Relaxed structures from a DFT study of Al substituting for Ru at the coincidence interface of RuAl(110) with N-terminated TiN(111)

They can include metastable forms and reference structures, such as a clean host or a free molecule. Learned potentials proposed many of the starting structures, and made any amorphous part.

A periodic cell (Al79N84Ru77Ti63), relaxed in r2SCAN with the first 68 atoms held:
303
Lattice="-2.9827 8.4365 0 -17.8964 -4.2182 0 0.0428 -0.6317 20.9972" pbc="T T T"
Ti -6.276 -0.769 17.341
Ti -1.321 0.802 17.264
Ti -15.205 1.019 17.34
Ti -4.257 1.421 17.283
Ti -18.213 1.636 17.342
Ti -11.225 5.445 17.327
Ti -3.301 6.458 17.33
Ti -16.229 -4.036 17.393
Ti -11.24 -2.417 17.398
Ti -17.233 -1.185 17.447
Ti -9.238 -0.168 17.371
Ti -12.188 0.432 17.402
Ti -7.21 2.055 17.411
Ti -16.2 3.789 17.416
Ti -5.223 4.242 17.444
Ti -8.235 4.855 17.353
Ti -6.272 7.06 17.384
Ti -14.247 -1.791 17.511
Ti -10.185 2.658 17.452
Ti -13.209 3.204 17.458
Ti -2.273 3.633 17.485
N -17.883 -4.485 18.329
N -19.894 1.172 18.316
N -3.921 3.05 18.325
N -17.866 3.3 18.32
N -6.909 3.782 18.322
N -18.877 -1.853 18.401
N -2.942 0.342 18.428
N -14.887 2.618 18.404
N -9.933 4.431 18.433
N -4.916 5.973 18.383
N -15.898 -2.361 18.492
N -10.828 -0.698 18.526
N -16.986 0.495 18.493
N -5.899 0.877 18.505
N -8.864 1.602 18.53
N -11.845 2.06 18.506
N -12.892 4.904 18.521
N -12.853 -2.908 18.565
N -7.933 -1.406 18.616
N -13.88 -0.031 18.613
N -7.905 6.545 18.618
Ru -12.301 -0.96 19.931
Ru -15.267 -0.964 19.99
Ru -9.402 -0.799 20.03
Ru -6.415 -0.804 19.986
Al -1.974 1.276 20.005
Ru -18.279 -0.886 20.083
Ru -3.489 -0.833 20.1
Al -13.861 1.266 20.127
Ru -9.4 3.31 20.069
Ru -12.399 3.364 20.076
Al -10.833 5.459 20.068
Al -16.813 -3.007 20.161
Al -10.811 -3.02 20.215
Al -19.839 1.221 20.199
Al -16.813 1.253 20.227
Al -10.934 1.277 20.153
Al -7.927 1.266 20.227
Al -4.974 1.277 20.187
Ru -18.278 3.332 20.22
Ru -3.528 3.348 20.229
Ru -15.349 3.351 20.187
Ru -6.46 3.392 20.171
Al -7.901 5.463 20.235
Al -4.966 5.511 20.235
Ru -3.383 7.598 20.181
Al -13.825 -3.034 20.267
Ru -18.414 -2.356 1.171
Ru -15.413 -2.358 1.217
Ru -12.38 -2.331 1.224
Al -16.877 -0.253 1.246
Al -13.907 -0.256 1.241
Ru -15.364 1.836 1.178
Ru -12.408 1.839 1.157
Ru -9.441 1.842 1.21
Ru -18.372 1.866 1.205
Ru -6.455 1.87 1.226
Ru -3.456 1.899 1.189
Al -13.86 3.976 1.241
Al -10.91 3.973 1.209
Ru -12.38 6.12 1.181
Ru -9.453 6.105 1.16
Ru -3.482 6.081 1.219
Al -10.924 -0.238 1.26
Al -7.903 -0.233 1.286
Al -4.958 -0.224 1.286
Al -2.03 -0.237 1.272
Al -19.906 3.971 1.312
Al -16.863 3.975 1.314
Al -7.969 3.978 1.286
Al -1.94 3.987 1.277
Ru -6.476 6.098 1.254
Al -4.989 3.99 1.362
Al -16.916 -2.352 3.33
Al -13.894 -2.351 3.333
Al -10.892 -2.348 3.328
Ru -15.4 -0.245 3.333
Ru -12.405 -0.239 3.335
Al -19.865 1.875 3.338
Al -16.882 1.871 3.323
Al -13.896 1.866 3.31
Al -10.922 1.871 3.326
Al -1.991 1.875 3.342
Ru -15.371 3.977 3.341
Ru -12.397 3.976 3.313
Ru -9.436 3.984 3.345
Al -10.914 6.094 3.319
Ru -18.38 -0.24 3.356
Ru -9.419 -0.235 3.358
Ru -6.435 -0.227 3.374
Ru -3.475 -0.224 3.383
Al -7.924 1.877 3.353
Al -4.945 1.883 3.36
Ru -18.378 3.983 3.365
Ru -6.459 3.981 3.403
Ru -3.46 3.981 3.397
Al -7.95 6.094 3.354
Al -4.972 6.091 3.371
Ru -3.491 8.202 3.372
Ru -15.385 -2.355 5.424
Ru -12.388 -2.348 5.432
Ru -9.425 -2.342 5.439
Al -13.899 -0.242 5.436
Al -10.914 -0.223 5.447
Ru -15.393 1.873 5.433
Ru -12.422 1.88 5.416
Ru -9.406 1.891 5.432
Ru -9.452 6.102 5.441
Ru -18.404 -2.345 5.457
Al -16.89 -0.245 5.465
Al -7.917 -0.215 5.478
Al -4.954 -0.229 5.527
Al -2.002 -0.236 5.507
Ru -18.369 1.872 5.464
Ru -6.428 1.897 5.506
Ru -3.48 1.88 5.518
Al -19.865 3.988 5.46
Al -16.85 3.982 5.459
Al -13.894 3.982 5.455
Al -10.937 3.983 5.456
Al -7.931 4.003 5.505
Al -4.954 4.002 5.54
Al -1.979 3.982 5.507
Ru -6.453 6.102 5.502
Ru -3.441 6.093 5.456
Al -16.874 -2.344 7.476
Al -13.863 -2.341 7.488
Al -10.879 -2.334 7.535
Al -16.88 1.869 7.545
Al -13.937 1.871 7.513
Al -10.908 1.874 7.451
Al -10.946 6.097 7.531
Al -8.077 6.101 7.521
Al -4.831 6.109 7.531
Ru -18.392 -0.223 7.616
Ru -15.38 -0.232 7.564
Ru -12.405 -0.228 7.563
Ru -9.412 -0.222 7.551
Ru -0.467 -0.241 7.581
Al -19.835 1.876 7.582
Al -7.901 1.925 7.556
Al -4.965 1.908 7.645
Al -2.015 1.855 7.582
Ru -18.33 3.974 7.574
Ru -15.361 3.991 7.622
Ru -12.44 3.969 7.595
Ru -9.447 3.991 7.586
Ru -6.442 -0.216 7.67
Ru -3.458 4.016 7.713
Ru -3.48 -0.37 7.802
Ru -6.437 4.156 7.795
Al -16.867 -0.27 9.533
Al -10.899 -0.267 9.542
Al -19.816 4.064 9.524
Ru -12.451 -2.367 9.624
Ru -18.33 -2.339 9.617
Ru -15.421 -2.325 9.59
Al -13.886 -0.218 9.585
Al -7.974 -0.213 9.578
Al -1.867 -0.126 9.635
Ru -9.412 1.829 9.647
Ru -12.333 1.87 9.567
Al -10.927 3.935 9.595
Al -8.05 3.944 9.642
Al -16.896 4.014 9.649
Ru -9.413 -2.361 9.721
Ru -15.406 1.898 9.697
Al -1.93 3.921 9.688
Al -6.485 6.153 9.713
Al -5.118 -0.199 9.77
Ru -3.424 1.834 9.752
Ru -6.453 1.974 9.762
Al -13.865 3.954 9.778
Al -4.847 4.032 9.787
Ru -9.579 6.017 9.808
Ru -18.348 1.892 9.869
Ru -3.273 6.228 9.894
N -5.083 5.747 11.047
N -7.852 6.575 11.086
N -7.943 -1.325 11.193
N -0.019 -0.315 11.194
N -16.8 0.549 11.243
N -19.812 1.006 11.203
N -2.928 0.271 11.266
N -3.97 3.128 11.317
N -17.85 3.368 11.32
N -7.007 3.617 11.271
N -9.955 4.329 11.264
N -18.849 -1.633 11.397
N -10.929 -0.79 11.383
N -5.914 0.758 11.365
N -14.874 2.847 11.404
N -12.906 4.863 11.369
N -12.883 -2.971 11.467
N -15.887 -2.309 11.482
N -13.854 -0.182 11.475
N -8.935 1.403 11.481
N -11.928 2.15 11.475
Ti -10.63 0.952 12.345
Ti -13.582 1.578 12.305
Ti -16.526 2.184 12.343
Ti -19.527 2.77 12.27
Ti -14.534 -3.401 12.41
Ti -17.538 -2.802 12.396
Ti -9.575 -1.859 12.431
Ti -15.535 -0.637 12.437
Ti -2.623 1.99 12.354
Ti -5.663 2.523 12.352
Ti -8.645 3.134 12.395
Ti -3.666 4.762 12.399
Ti -6.611 5.357 12.402
Ti -9.578 5.974 12.443
Ti -4.622 7.606 12.387
Ti -12.549 -1.252 12.459
Ti -4.583 -0.255 12.453
Ti -18.556 -0.046 12.491
Ti -7.61 0.338 12.457
Ti -11.595 3.777 12.517
Ti -14.528 4.403 12.537
N -1.316 0.814 13.631
N -4.287 1.428 13.645
N -18.195 1.666 13.636
N -2.303 3.648 13.65
N -5.278 4.225 13.62
N -8.251 4.831 13.637
N -3.291 6.448 13.586
N -6.275 7.021 13.618
N -16.228 -4.019 13.672
N -11.222 -2.377 13.749
N -14.22 -1.795 13.736
N -17.2 -1.176 13.688
N -6.27 -0.803 13.676
N -9.253 -0.194 13.72
N -12.224 0.423 13.735
N -15.211 1.049 13.69
N -7.262 2.02 13.677
N -10.244 2.623 13.711
N -13.217 3.226 13.742
N -16.208 3.842 13.738
N -11.224 5.459 13.69
Ti -17.865 -4.556 14.815
Ti -2.968 0.249 14.832
Ti -4.98 5.927 14.848
Ti -15.888 -2.297 14.933
Ti -18.881 -1.716 14.868
Ti -7.905 -1.329 14.91
Ti -10.864 -0.725 14.93
Ti -13.874 -0.131 14.931
Ti -16.863 0.488 14.901
Ti -5.948 0.869 14.888
Ti -19.867 1.116 14.86
Ti -8.913 1.492 14.93
Ti -11.9 2.094 14.934
Ti -14.864 2.699 14.927
Ti -3.939 3.107 14.853
Ti -17.859 3.294 14.868
Ti -6.928 3.711 14.867
Ti -9.892 4.331 14.896
Ti -7.926 6.526 14.87
Ti -12.892 -2.903 14.98
Ti -12.87 4.942 14.952
N -1.644 -0.856 16.043
N -14.536 -3.433 16.126
N -17.538 -2.853 16.059
N -4.616 -0.263 16.1
N -18.539 -0.064 16.098
N -7.591 0.368 16.146
N -13.549 1.546 16.147
N -2.634 1.971 16.052
N -16.543 2.164 16.104
N -5.605 2.575 16.079
N -19.532 2.792 16.053
N -8.582 3.183 16.115
N -11.557 3.762 16.139
N -3.623 4.774 16.054
N -6.593 5.393 16.075
N -9.562 6 16.106
N -9.567 -1.831 16.155
N -12.557 -1.247 16.189
N -15.547 -0.673 16.167
N -10.566 0.975 16.16
N -14.53 4.363 16.155

A periodic cell (Al79N84Ru77Ti63), relaxed in r2SCAN with the first 68 atoms held:
303
Lattice="-2.9827 8.4365 0 -17.8964 -4.2182 0 0.0428 -0.6317 20.9972" pbc="T T T"
Ti -6.276 -0.769 17.341
Ti -1.321 0.802 17.264
Ti -15.205 1.019 17.34
Ti -4.257 1.421 17.283
Ti -18.213 1.636 17.342
Ti -11.225 5.445 17.327
Ti -3.301 6.458 17.33
Ti -16.229 -4.036 17.393
Ti -11.24 -2.417 17.398
Ti -17.233 -1.185 17.447
Ti -9.238 -0.168 17.371
Ti -12.188 0.432 17.402
Ti -7.21 2.055 17.411
Ti -16.2 3.789 17.416
Ti -5.223 4.242 17.444
Ti -8.235 4.855 17.353
Ti -6.272 7.06 17.384
Ti -14.247 -1.791 17.511
Ti -10.185 2.658 17.452
Ti -13.209 3.204 17.458
Ti -2.273 3.633 17.485
N -17.883 -4.485 18.329
N -19.894 1.172 18.316
N -3.921 3.05 18.325
N -17.866 3.3 18.32
N -6.909 3.782 18.322
N -18.877 -1.853 18.401
N -2.942 0.342 18.428
N -14.887 2.618 18.404
N -9.933 4.431 18.433
N -4.916 5.973 18.383
N -15.898 -2.361 18.492
N -10.828 -0.698 18.526
N -16.986 0.495 18.493
N -5.899 0.877 18.505
N -8.864 1.602 18.53
N -11.845 2.06 18.506
N -12.892 4.904 18.521
N -12.853 -2.908 18.565
N -7.933 -1.406 18.616
N -13.88 -0.031 18.613
N -7.905 6.545 18.618
Ru -12.301 -0.96 19.931
Ru -15.267 -0.964 19.99
Ru -9.402 -0.799 20.03
Ru -6.415 -0.804 19.986
Al -1.974 1.276 20.005
Ru -18.279 -0.886 20.083
Ru -3.489 -0.833 20.1
Al -13.861 1.266 20.127
Ru -9.4 3.31 20.069
Ru -12.399 3.364 20.076
Al -10.833 5.459 20.068
Al -16.813 -3.007 20.161
Al -10.811 -3.02 20.215
Al -19.839 1.221 20.199
Al -16.813 1.253 20.227
Al -10.934 1.277 20.153
Al -7.927 1.266 20.227
Al -4.974 1.277 20.187
Ru -18.278 3.332 20.22
Ru -3.528 3.348 20.229
Ru -15.349 3.351 20.187
Ru -6.46 3.392 20.171
Al -7.901 5.463 20.235
Al -4.966 5.511 20.235
Ru -3.383 7.598 20.181
Al -13.825 -3.034 20.267
Ru -18.414 -2.357 1.161
Ru -15.409 -2.358 1.219
Ru -12.382 -2.337 1.228
Al -16.872 -0.254 1.249
Ru -15.365 1.833 1.182
Ru -12.413 1.832 1.159
Ru -9.451 1.831 1.21
Ru -18.371 1.866 1.206
Ru -6.462 1.862 1.218
Ru -3.458 1.892 1.178
Al -10.923 3.963 1.21
Ru -12.388 6.108 1.187
Ru -9.463 6.095 1.152
Ru -6.48 6.092 1.244
Ru -3.479 6.081 1.209
Al -13.908 -0.26 1.253
Al -10.934 -0.247 1.269
Al -7.919 -0.242 1.279
Al -4.969 -0.232 1.269
Al -2.029 -0.241 1.256
Al -19.9 3.97 1.306
Al -16.86 3.972 1.323
Al -13.868 3.969 1.253
Al -7.982 3.97 1.274
Al -4.991 3.984 1.344
Al -1.935 3.985 1.262
Al -16.93 -2.354 3.304
Al -13.887 -2.359 3.342
Al -10.91 -2.365 3.343
Ru -18.385 -0.244 3.347
Ru -15.4 -0.249 3.349
Ru -6.449 -0.245 3.349
Al -19.873 1.871 3.337
Al -16.88 1.865 3.331
Al -13.899 1.855 3.326
Al -10.942 1.853 3.338
Al -7.942 1.858 3.342
Al -4.949 1.869 3.333
Al -1.994 1.866 3.321
Ru -12.409 3.958 3.331
Ru -9.451 3.962 3.332
Al -10.913 6.074 3.314
Al -7.971 6.077 3.326
Al -4.966 6.079 3.339
Ru -12.414 -0.252 3.356
Ru -9.433 -0.254 3.367
Ru -3.481 -0.241 3.352
Ru -18.381 3.978 3.372
Ru -15.378 3.965 3.365
Ru -6.471 3.967 3.372
Ru -3.459 3.972 3.365
Ru -3.494 8.195 3.351
Ru -18.412 -2.352 5.435
Ru -15.43 -2.363 5.392
Ru -9.405 -2.37 5.419
Ru -9.425 1.852 5.431
Ru -9.436 6.071 5.441
Ru -6.463 6.081 5.435
Ru -3.478 6.082 5.448
Ru -12.396 -2.373 5.481
Al -13.906 -0.264 5.483
Al -10.936 -0.259 5.483
Al -16.91 -0.24 5.47
Al -7.911 -0.248 5.468
Al -4.97 -0.249 5.468
Al -2.009 -0.244 5.458
Ru -12.44 1.842 5.459
Ru -18.382 1.868 5.454
Ru -15.394 1.863 5.46
Ru -6.436 1.864 5.462
Ru -3.485 1.869 5.472
Al -10.939 3.946 5.468
Al -19.894 3.97 5.455
Al -16.863 3.97 5.489
Al -13.897 3.964 5.498
Al -7.953 3.965 5.456
Al -4.954 3.976 5.465
Al -1.988 3.977 5.474
Al -13.991 -2.362 7.41
Al -16.93 -2.354 7.465
Al -10.793 -2.365 7.486
Al -10.907 1.824 7.471
Al -19.888 1.875 7.544
Al -7.897 1.861 7.517
Al -2.023 1.864 7.543
Al -10.91 6.055 7.518
Al -7.97 6.07 7.518
Al -4.961 6.08 7.531
Ru -9.394 -0.262 7.554
Ru -6.418 -0.266 7.639
Ru -3.504 -0.277 7.607
Ru -0.532 -0.264 7.564
Ru -18.429 -0.215 7.609
Ru -15.433 -0.237 7.59
Al -16.909 1.891 7.55
Al -13.957 1.857 7.573
Al -4.966 1.867 7.588
Ru -12.421 3.929 7.626
Ru -18.391 3.969 7.572
Ru -9.42 3.963 7.581
Ru -6.435 3.999 7.584
Ru -3.48 4 7.631
Ru -12.421 -0.356 7.734
Ru -15.372 4.073 7.811
Al -19.936 4.017 9.524
Ru -18.4 -2.36 9.601
Al -12.457 -2.403 9.585
Ru -15.469 -2.343 9.564
Al -16.953 -0.27 9.572
Al -10.783 -0.263 9.603
Al -7.921 -0.262 9.561
Al -2.056 -0.212 9.574
Al -14.005 -0.125 9.625
Ru -12.291 1.821 9.6
Ru -9.354 1.818 9.622
Al -10.856 3.905 9.611
Al -7.901 3.942 9.565
Al -4.911 3.924 9.637
Ru -9.353 -2.409 9.691
Al -5.004 -0.255 9.725
Ru -3.439 1.842 9.714
Ru -15.543 1.859 9.747
Ru -6.432 1.892 9.728
Al -17.03 3.935 9.654
Al -1.998 3.934 9.66
Ru -18.519 1.928 9.791
Al -13.788 3.805 9.842
Ru -9.423 6.006 9.804
Ru -6.443 6.005 9.766
Ru -3.56 6.159 9.862
N -7.941 -1.335 11.184
N -0.003 -0.325 11.237
N -1.971 5.234 11.184
N -7.913 6.611 11.18
N -2.951 0.3 11.272
N -16.732 0.498 11.3
N -3.996 3.143 11.29
N -17.849 3.328 11.32
N -6.977 3.602 11.268
N -9.948 4.334 11.293
N -12.935 4.871 11.35
N -5.018 5.904 11.272
N -12.83 -2.908 11.367
N -18.845 -1.634 11.396
N -10.932 -0.747 11.43
N -5.91 0.775 11.366
N -14.861 2.841 11.399
N -15.864 -2.31 11.466
N -13.821 -0.191 11.483
N -8.929 1.432 11.483
N -11.924 2.173 11.491
Ti -13.569 1.575 12.332
Ti -2.629 2.001 12.335
Ti -5.653 2.548 12.346
Ti -19.493 2.781 12.304
Ti -14.528 -3.408 12.37
Ti -17.533 -2.803 12.383
Ti -9.577 -1.851 12.404
Ti -18.527 -0.029 12.447
Ti -7.61 0.354 12.445
Ti -10.615 0.98 12.357
Ti -16.499 2.169 12.381
Ti -8.63 3.159 12.384
Ti -3.646 4.772 12.392
Ti -6.601 5.373 12.428
Ti -4.599 7.624 12.394
Ti -12.534 -1.246 12.499
Ti -15.515 -0.65 12.457
Ti -4.619 -0.238 12.469
Ti -11.589 3.795 12.527
Ti -14.531 4.405 12.529
Ti -9.567 5.978 12.454
N -1.311 0.844 13.638
N -18.191 1.661 13.635
N -2.291 3.66 13.645
N -5.277 4.23 13.638
N -3.288 6.455 13.609
N -6.274 7.036 13.642
N -16.21 -4.01 13.659
N -14.204 -1.808 13.735
N -17.193 -1.174 13.686
N -6.276 -0.793 13.685
N -9.25 -0.187 13.718
N -12.22 0.434 13.742
N -15.197 1.044 13.698
N -4.283 1.443 13.656
N -7.259 2.025 13.683
N -10.238 2.635 13.719
N -13.214 3.234 13.745
N -16.202 3.851 13.718
N -8.251 4.838 13.652
N -11.231 5.472 13.691
N -11.217 -2.378 13.75
Ti -17.86 -4.54 14.815
Ti -2.967 0.264 14.841
Ti -15.875 -2.304 14.929
Ti -18.875 -1.71 14.867
Ti -7.904 -1.323 14.909
Ti -10.859 -0.72 14.937
Ti -13.879 -0.127 14.942
Ti -16.868 0.495 14.898
Ti -5.946 0.879 14.889
Ti -19.861 1.119 14.859
Ti -8.911 1.502 14.931
Ti -11.904 2.099 14.938
Ti -14.859 2.705 14.93
Ti -3.942 3.11 14.858
Ti -17.854 3.3 14.859
Ti -6.928 3.71 14.871
Ti -9.895 4.333 14.908
Ti -4.979 5.929 14.867
Ti -7.938 6.532 14.889
Ti -12.892 -2.903 14.972
Ti -12.875 4.948 14.954
N -1.639 -0.851 16.045
N -14.533 -3.432 16.126
N -17.535 -2.848 16.059
N -4.615 -0.257 16.103
N -18.536 -0.058 16.099
N -7.591 0.373 16.146
N -2.629 1.98 16.051
N -16.541 2.166 16.105
N -5.604 2.581 16.081
N -19.527 2.795 16.05
N -8.582 3.186 16.117
N -11.557 3.767 16.14
N -3.618 4.779 16.056
N -6.592 5.397 16.08
N -9.565 6.002 16.113
N -9.567 -1.828 16.157
N -12.556 -1.248 16.19
N -15.546 -0.676 16.168
N -10.564 0.98 16.16
N -13.547 1.55 16.15
N -14.531 4.365 16.157

A periodic cell (Al79N84Ru77Ti63), relaxed in r2SCAN with the first 68 atoms held:
303
Lattice="-2.9827 8.4365 0 -17.8964 -4.2182 0 0.0428 -0.6317 20.9972" pbc="T T T"
Ti -6.276 -0.769 17.341
Ti -1.321 0.802 17.264
Ti -15.205 1.019 17.34
Ti -4.257 1.421 17.283
Ti -18.213 1.636 17.342
Ti -11.225 5.445 17.327
Ti -3.301 6.458 17.33
Ti -16.229 -4.036 17.393
Ti -11.24 -2.417 17.398
Ti -17.233 -1.185 17.447
Ti -9.238 -0.168 17.371
Ti -12.188 0.432 17.402
Ti -7.21 2.055 17.411
Ti -16.2 3.789 17.416
Ti -5.223 4.242 17.444
Ti -8.235 4.855 17.353
Ti -6.272 7.06 17.384
Ti -14.247 -1.791 17.511
Ti -10.185 2.658 17.452
Ti -13.209 3.204 17.458
Ti -2.273 3.633 17.485
N -17.883 -4.485 18.329
N -19.894 1.172 18.316
N -3.921 3.05 18.325
N -17.866 3.3 18.32
N -6.909 3.782 18.322
N -18.877 -1.853 18.401
N -2.942 0.342 18.428
N -14.887 2.618 18.404
N -9.933 4.431 18.433
N -4.916 5.973 18.383
N -15.898 -2.361 18.492
N -10.828 -0.698 18.526
N -16.986 0.495 18.493
N -5.899 0.877 18.505
N -8.864 1.602 18.53
N -11.845 2.06 18.506
N -12.892 4.904 18.521
N -12.853 -2.908 18.565
N -7.933 -1.406 18.616
N -13.88 -0.031 18.613
N -7.905 6.545 18.618
Ru -12.301 -0.96 19.931
Ru -15.267 -0.964 19.99
Ru -9.402 -0.799 20.03
Ru -6.415 -0.804 19.986
Al -1.974 1.276 20.005
Ru -18.279 -0.886 20.083
Ru -3.489 -0.833 20.1
Al -13.861 1.266 20.127
Ru -9.4 3.31 20.069
Ru -12.399 3.364 20.076
Al -10.833 5.459 20.068
Al -16.813 -3.007 20.161
Al -10.811 -3.02 20.215
Al -19.839 1.221 20.199
Al -16.813 1.253 20.227
Al -10.934 1.277 20.153
Al -7.927 1.266 20.227
Al -4.974 1.277 20.187
Ru -18.278 3.332 20.22
Ru -3.528 3.348 20.229
Ru -15.349 3.351 20.187
Ru -6.46 3.392 20.171
Al -7.901 5.463 20.235
Al -4.966 5.511 20.235
Ru -3.383 7.598 20.181
Al -13.825 -3.034 20.267
Ru -18.41 -2.353 1.167
Ru -15.413 -2.359 1.215
Ru -12.386 -2.337 1.229
Al -13.914 -0.26 1.248
Ru -15.366 1.836 1.181
Ru -12.415 1.833 1.157
Ru -9.45 1.834 1.206
Ru -18.372 1.866 1.206
Ru -6.461 1.865 1.216
Ru -3.46 1.897 1.175
Al -13.869 3.972 1.248
Al -10.921 3.966 1.203
Ru -12.385 6.113 1.181
Ru -9.463 6.097 1.152
Ru -6.48 6.097 1.245
Ru -3.479 6.084 1.21
Al -16.875 -0.252 1.251
Al -10.935 -0.245 1.264
Al -7.915 -0.239 1.274
Al -4.969 -0.229 1.268
Al -2.026 -0.237 1.259
Al -19.9 3.972 1.31
Al -16.866 3.973 1.323
Al -7.98 3.973 1.273
Al -4.992 3.989 1.344
Al -1.933 3.986 1.269
Al -16.91 -2.351 3.326
Al -13.912 -2.358 3.341
Al -10.893 -2.358 3.321
Ru -15.403 -0.246 3.345
Ru -12.422 -0.248 3.348
Ru -6.45 -0.241 3.349
Al -19.871 1.875 3.343
Al -16.886 1.868 3.33
Al -13.908 1.86 3.323
Al -10.938 1.857 3.325
Al -7.937 1.864 3.334
Al -4.951 1.874 3.334
Al -2.001 1.873 3.309
Ru -12.405 3.965 3.317
Ru -9.453 3.969 3.327
Al -10.92 6.082 3.324
Al -7.974 6.082 3.325
Al -4.965 6.086 3.341
Ru -18.38 -0.24 3.358
Ru -9.427 -0.246 3.354
Ru -3.483 -0.236 3.351
Ru -18.386 3.982 3.375
Ru -15.382 3.969 3.359
Ru -6.47 3.973 3.372
Ru -3.463 3.978 3.365
Ru -3.489 8.202 3.361
Ru -12.379 -2.36 5.413
Ru -9.429 -2.362 5.441
Ru -18.432 -2.346 5.415
Ru -12.433 1.86 5.427
Ru -9.416 1.87 5.417
Ru -9.442 6.081 5.442
Ru -6.469 6.088 5.434
Ru -15.408 -2.355 5.461
Al -13.924 -0.252 5.477
Al -16.897 -0.244 5.489
Al -10.916 -0.24 5.45
Al -7.921 -0.243 5.467
Al -4.975 -0.239 5.468
Al -2.018 -0.241 5.457
Ru -18.378 1.88 5.468
Ru -15.411 1.857 5.457
Ru -6.443 1.871 5.464
Ru -3.489 1.877 5.469
Al -19.874 3.983 5.476
Al -16.88 3.977 5.491
Al -13.896 3.96 5.47
Al -10.944 3.966 5.457
Al -7.953 3.977 5.452
Al -4.956 3.987 5.467
Al -1.995 3.994 5.475
Ru -3.475 6.097 5.452
Al -16.998 -2.342 7.416
Al -13.823 -2.346 7.416
Al -10.885 1.855 7.439
Al -10.888 -2.363 7.544
Al -13.96 1.841 7.532
Al -19.872 1.901 7.546
Al -7.913 1.863 7.525
Al -2.032 1.871 7.539
Al -10.921 6.069 7.521
Al -7.977 6.08 7.52
Al -4.971 6.082 7.526
Ru -9.409 -0.26 7.554
Ru -6.43 -0.257 7.64
Ru -3.514 -0.27 7.607
Ru -0.541 -0.257 7.562
Ru -18.433 -0.199 7.607
Ru -12.395 -0.237 7.577
Al -16.913 1.884 7.57
Al -4.969 1.874 7.583
Ru -12.431 3.944 7.618
Ru -15.373 3.967 7.62
Ru -9.425 3.976 7.574
Ru -6.445 4.003 7.584
Ru -3.481 4.009 7.63
Ru -15.422 -0.316 7.725
Ru -18.379 4.064 7.721
Al -20.014 3.954 9.534
Ru -18.376 -2.352 9.588
Ru -12.532 -2.385 9.595
Al -15.405 -2.302 9.553
Al -10.882 -0.314 9.57
Al -17.024 -0.152 9.591
Al -7.945 -0.25 9.561
Al -2.07 -0.223 9.573
Al -13.804 -0.114 9.609
Ru -9.386 1.817 9.631
Ru -12.286 1.893 9.554
Al -7.92 3.932 9.566
Al -4.919 3.913 9.632
Al -10.853 3.95 9.605
Ru -9.364 -2.398 9.688
Al -5.012 -0.249 9.724
Ru -3.439 1.845 9.709
Ru -15.432 1.87 9.726
Ru -6.431 1.894 9.72
Al -16.837 3.914 9.688
Al -1.995 3.944 9.665
Ru -18.513 1.97 9.819
Al -13.877 3.956 9.786
Ru -9.435 6.021 9.811
Ru -6.454 5.997 9.768
Ru -3.58 6.126 9.854
N -7.936 -1.333 11.179
N -1.974 5.235 11.191
N -7.913 6.619 11.177
N -17.883 -4.524 11.259
N -2.943 0.307 11.269
N -16.728 0.461 11.347
N -3.995 3.145 11.292
N -17.826 3.358 11.309
N -6.976 3.609 11.264
N -9.941 4.336 11.292
N -5.02 5.917 11.273
N -15.811 -2.316 11.393
N -18.83 -1.627 11.382
N -10.926 -0.756 11.426
N -5.913 0.778 11.368
N -14.865 2.841 11.411
N -12.909 4.868 11.364
N -12.902 -2.976 11.462
N -13.866 -0.199 11.479
N -8.931 1.426 11.476
N -11.92 2.157 11.471
Ti -17.521 -2.798 12.344
Ti -13.569 1.571 12.304
Ti -2.627 2.004 12.333
Ti -5.652 2.551 12.341
Ti -19.477 2.776 12.299
Ti -9.574 -1.85 12.406
Ti -7.607 0.354 12.444
Ti -10.619 0.968 12.356
Ti -16.501 2.162 12.37
Ti -8.629 3.156 12.384
Ti -3.641 4.779 12.387
Ti -6.599 5.375 12.43
Ti -4.601 7.629 12.409
Ti -14.516 -3.442 12.483
Ti -12.545 -1.265 12.452
Ti -15.519 -0.666 12.482
Ti -4.616 -0.235 12.467
Ti -18.515 -0.032 12.462
Ti -11.587 3.789 12.507
Ti -14.526 4.405 12.539
Ti -9.567 5.978 12.459
N -1.3 0.851 13.63
N -18.189 1.661 13.631
N -2.293 3.659 13.645
N -5.276 4.232 13.637
N -3.284 6.456 13.609
N -6.274 7.038 13.641
N -16.218 -4.01 13.665
N -11.22 -2.376 13.748
N -17.189 -1.186 13.685
N -6.275 -0.792 13.685
N -9.247 -0.188 13.717
N -12.224 0.427 13.738
N -15.192 1.043 13.703
N -4.281 1.445 13.653
N -7.259 2.025 13.681
N -10.237 2.63 13.715
N -13.208 3.227 13.741
N -16.196 3.832 13.741
N -8.251 4.837 13.652
N -11.228 5.467 13.69
N -14.204 -1.808 13.752
Ti -17.857 -4.54 14.814
Ti -2.962 0.266 14.837
Ti -15.882 -2.307 14.934
Ti -18.869 -1.714 14.863
Ti -7.903 -1.323 14.909
Ti -10.86 -0.721 14.929
Ti -13.866 -0.136 14.94
Ti -16.869 0.493 14.9
Ti -5.944 0.88 14.887
Ti -19.862 1.117 14.858
Ti -8.913 1.499 14.93
Ti -11.898 2.1 14.938
Ti -14.868 2.703 14.922
Ti -3.939 3.112 14.857
Ti -17.855 3.28 14.882
Ti -6.929 3.709 14.87
Ti -9.895 4.33 14.908
Ti -4.978 5.931 14.867
Ti -7.932 6.533 14.886
Ti -12.888 -2.904 14.988
Ti -12.87 4.945 14.953
N -1.64 -0.85 16.045
N -14.533 -3.435 16.132
N -17.536 -2.85 16.063
N -4.613 -0.256 16.102
N -18.536 -0.061 16.102
N -7.59 0.373 16.145
N -13.546 1.547 16.148
N -2.629 1.98 16.051
N -16.536 2.161 16.111
N -5.603 2.581 16.08
N -19.529 2.792 16.055
N -8.581 3.185 16.116
N -11.556 3.765 16.139
N -3.619 4.778 16.057
N -6.591 5.397 16.08
N -9.563 6.002 16.111
N -9.565 -1.829 16.154
N -12.553 -1.248 16.194
N -15.545 -0.676 16.169
N -10.564 0.978 16.159
N -14.523 4.361 16.159
